Relaxed structures from a DFT study of C2H4 adsorbed on Co(0001)

They can include metastable forms and reference structures, such as a clean host or a free molecule. Learned potentials proposed many of the starting structures, and made any amorphous part.

A slab (C2Co64H4, net moment 103.3 μB), relaxed in rev-vdW-DF2 with the first 32 atoms held:
70
Lattice="9.913 0 0 -4.9565 8.5849 0 0 0 22.5" pbc="T T F"
Co 0 1.431 6
Co 2.478 1.431 6
Co 4.957 1.431 6
Co 7.435 1.431 6
Co -1.239 3.577 6
Co 1.239 3.577 6
Co 3.717 3.577 6
Co 6.196 3.577 6
Co -2.478 5.723 6
Co 0 5.723 6
Co 2.478 5.723 6
Co 4.957 5.723 6
Co -3.717 7.87 6
Co -1.239 7.87 6
Co 1.239 7.87 6
Co 3.717 7.87 6
Co 1.239 0.715 8.001
Co 3.717 0.715 8.001
Co 6.196 0.715 8.001
Co 8.674 0.715 8.001
Co 0 2.862 8.001
Co 2.478 2.862 8.001
Co 4.957 2.862 8.001
Co 7.435 2.862 8.001
Co -1.239 5.008 8.001
Co 1.239 5.008 8.001
Co 3.717 5.008 8.001
Co 6.196 5.008 8.001
Co -2.478 7.154 8.001
Co 0 7.154 8.001
Co 2.478 7.154 8.001
Co 4.957 7.154 8.001
Co 0.01 1.425 10.036
Co 2.485 1.425 10.036
Co 4.962 1.436 10.041
Co 7.444 1.445 10.049
Co -1.246 3.562 10.049
Co 1.246 3.572 10.039
Co 3.729 3.569 10.044
Co 6.203 3.573 10.042
Co -2.48 5.716 10.041
Co 0.008 5.719 10.031
Co 2.485 5.72 10.035
Co 4.97 5.718 10.044
Co -3.709 7.866 10.036
Co -1.231 7.865 10.036
Co 1.247 7.864 10.031
Co 3.726 7.866 10.039
Co 1.248 0.71 11.978
Co 3.72 0.709 11.972
Co 6.204 0.679 11.954
Co 8.684 0.708 11.973
Co 4.956 2.848 12.014
Co 0.012 2.857 11.973
Co 2.483 2.855 11.978
Co -1.204 5.019 11.954
Co 1.246 5.003 11.979
Co 3.7 5.018 11.963
Co 6.207 5.015 12.014
Co -2.471 7.155 11.972
Co 0.004 7.152 11.978
Co 2.486 7.15 11.979
Co 4.964 7.153 11.978
Co 7.454 2.851 12.091
C 6.265 3.538 13.674
H 6.219 4.627 13.95
H 5.299 3.031 13.95
C 7.465 2.847 14.096
H 7.364 1.845 14.525
H -1.633 3.437 14.524

A slab (C2Co64H4, net moment 103.3 μB), relaxed in rev-vdW-DF2 with the first 32 atoms held:
70
Lattice="9.913 0 0 -4.9565 8.5849 0 0 0 22.5" pbc="T T F"
Co 0 1.431 6
Co 2.478 1.431 6
Co 4.957 1.431 6
Co 7.435 1.431 6
Co -1.239 3.577 6
Co 1.239 3.577 6
Co 3.717 3.577 6
Co 6.196 3.577 6
Co -2.478 5.723 6
Co 0 5.723 6
Co 2.478 5.723 6
Co 4.957 5.723 6
Co -3.717 7.87 6
Co -1.239 7.87 6
Co 1.239 7.87 6
Co 3.717 7.87 6
Co 1.239 0.715 8.001
Co 3.717 0.715 8.001
Co 6.196 0.715 8.001
Co 8.674 0.715 8.001
Co 0 2.862 8.001
Co 2.478 2.862 8.001
Co 4.957 2.862 8.001
Co 7.435 2.862 8.001
Co -1.239 5.008 8.001
Co 1.239 5.008 8.001
Co 3.717 5.008 8.001
Co 6.196 5.008 8.001
Co -2.478 7.154 8.001
Co 0 7.154 8.001
Co 2.478 7.154 8.001
Co 4.957 7.154 8.001
Co 0.004 1.421 10.043
Co 2.487 1.425 10.039
Co 4.979 1.415 10.05
Co 7.442 1.426 10.043
Co -1.239 3.571 10.044
Co 1.246 3.573 10.034
Co 3.723 3.571 10.033
Co 6.211 3.569 10.041
Co -2.471 5.718 10.037
Co 0.006 5.721 10.039
Co 2.484 5.717 10.031
Co 4.963 5.718 10.036
Co -3.709 7.863 10.036
Co -1.234 7.863 10.037
Co 1.245 7.884 10.049
Co 3.728 7.872 10.04
Co 1.243 0.707 11.978
Co 3.714 0.711 11.972
Co 8.684 0.699 12.014
Co 0.024 2.87 11.963
Co 2.479 2.856 11.979
Co 4.929 2.872 11.955
Co 7.43 2.868 12.015
Co -1.238 5.005 11.978
Co 1.24 5.002 11.978
Co 3.721 5.004 11.978
Co 6.197 5.008 11.973
Co -2.477 7.147 11.977
Co 0.001 7.147 11.974
Co 2.48 7.115 11.953
Co 4.964 7.146 11.974
Co 6.186 0.704 12.089
C 7.364 1.376 13.678
H 8.337 0.878 13.946
H 7.401 2.462 13.965
C 6.174 0.663 14.091
H 5.348 1.236 14.524
H 1.334 8.246 14.513

A slab (C2Co64H4, net moment 103.3 μB), relaxed in rev-vdW-DF2 with the first 32 atoms held:
70
Lattice="9.913 0 0 -4.9565 8.5849 0 0 0 22.5" pbc="T T F"
Co 0 1.431 6
Co 2.478 1.431 6
Co 4.957 1.431 6
Co 7.435 1.431 6
Co -1.239 3.577 6
Co 1.239 3.577 6
Co 3.717 3.577 6
Co 6.196 3.577 6
Co -2.478 5.723 6
Co 0 5.723 6
Co 2.478 5.723 6
Co 4.957 5.723 6
Co -3.717 7.87 6
Co -1.239 7.87 6
Co 1.239 7.87 6
Co 3.717 7.87 6
Co 1.239 0.715 8.001
Co 3.717 0.715 8.001
Co 6.196 0.715 8.001
Co 8.674 0.715 8.001
Co 0 2.862 8.001
Co 2.478 2.862 8.001
Co 4.957 2.862 8.001
Co 7.435 2.862 8.001
Co -1.239 5.008 8.001
Co 1.239 5.008 8.001
Co 3.717 5.008 8.001
Co 6.196 5.008 8.001
Co -2.478 7.154 8.001
Co 0 7.154 8.001
Co 2.478 7.154 8.001
Co 4.957 7.154 8.001
Co 0.008 1.424 10.038
Co 2.486 1.423 10.042
Co 4.966 1.426 10.038
Co 7.447 1.424 10.041
Co -1.23 3.572 10.033
Co 1.252 3.571 10.029
Co 3.728 3.575 10.041
Co 6.204 3.573 10.034
Co -2.467 5.718 10.028
Co 0.01 5.719 10.034
Co 2.489 5.721 10.039
Co 4.968 5.73 10.044
Co -3.716 7.858 10.044
Co -1.23 7.866 10.034
Co 1.253 7.863 10.043
Co 3.726 7.865 10.07
Co 1.264 0.71 11.976
Co 3.728 0.708 11.98
Co 6.196 0.716 11.971
Co 8.694 0.756 12.01
Co 0.014 2.88 11.964
Co 2.485 2.859 11.977
Co 4.969 2.857 11.98
Co 7.438 2.87 11.973
Co -1.234 5.006 11.972
Co 1.233 4.99 11.965
Co 3.736 4.99 11.975
Co 6.212 5.008 11.966
Co -2.468 7.141 11.966
Co -0.003 7.149 11.974
Co 2.457 7.119 12.014
Co 4.93 7.171 12.074
C 3.812 6.997 13.785
C 4.531 8.262 13.772
H 8.82 0.582 13.892
H 2.695 7.107 13.908
H 4.172 6.163 14.398
H -4.479 8.39 14.381

A slab (C2Co64H4, net moment 103.3 μB), relaxed in rev-vdW-DF2 with the first 32 atoms held:
70
Lattice="9.913 0 0 -4.9565 8.5849 0 0 0 22.5" pbc="T T F"
Co 0 1.431 6
Co 2.478 1.431 6
Co 4.957 1.431 6
Co 7.435 1.431 6
Co -1.239 3.577 6
Co 1.239 3.577 6
Co 3.717 3.577 6
Co 6.196 3.577 6
Co -2.478 5.723 6
Co 0 5.723 6
Co 2.478 5.723 6
Co 4.957 5.723 6
Co -3.717 7.87 6
Co -1.239 7.87 6
Co 1.239 7.87 6
Co 3.717 7.87 6
Co 1.239 0.715 8.001
Co 3.717 0.715 8.001
Co 6.196 0.715 8.001
Co 8.674 0.715 8.001
Co 0 2.862 8.001
Co 2.478 2.862 8.001
Co 4.957 2.862 8.001
Co 7.435 2.862 8.001
Co -1.239 5.008 8.001
Co 1.239 5.008 8.001
Co 3.717 5.008 8.001
Co 6.196 5.008 8.001
Co -2.478 7.154 8.001
Co 0 7.154 8.001
Co 2.478 7.154 8.001
Co 4.957 7.154 8.001
Co 0.01 1.43 10.032
Co 4.963 1.435 10.049
Co 7.448 1.428 10.028
Co -1.23 3.573 10.041
Co 1.256 3.571 10.046
Co 3.733 3.566 10.049
Co 6.191 3.564 10.049
Co -2.47 5.718 10.042
Co 0.007 5.718 10.04
Co 2.485 5.719 10.033
Co 4.969 5.72 10.029
Co -3.705 7.864 10.032
Co -1.229 7.873 10.045
Co 1.248 7.862 10.031
Co 3.728 7.866 10.036
Co 2.491 1.428 10.051
Co 1.221 0.698 11.961
Co 3.728 0.707 12.017
Co 6.232 0.692 11.951
Co 8.683 0.713 11.974
Co 0.005 2.857 11.978
Co 2.481 2.866 12.015
Co 7.447 2.859 11.973
Co -1.231 5.008 11.983
Co 1.243 5.01 11.979
Co 3.719 5.041 11.951
Co 6.204 5.008 11.975
Co 0.01 7.147 11.977
Co -2.475 7.152 11.978
Co 2.487 7.153 11.977
Co 4.965 7.153 11.972
Co 4.971 2.864 12.08
C 3.815 2.195 13.679
H 3.779 1.11 13.969
H 2.847 2.697 13.956
C 5.012 2.905 14.082
H 5.839 2.329 14.508
H 4.902 3.907 14.507
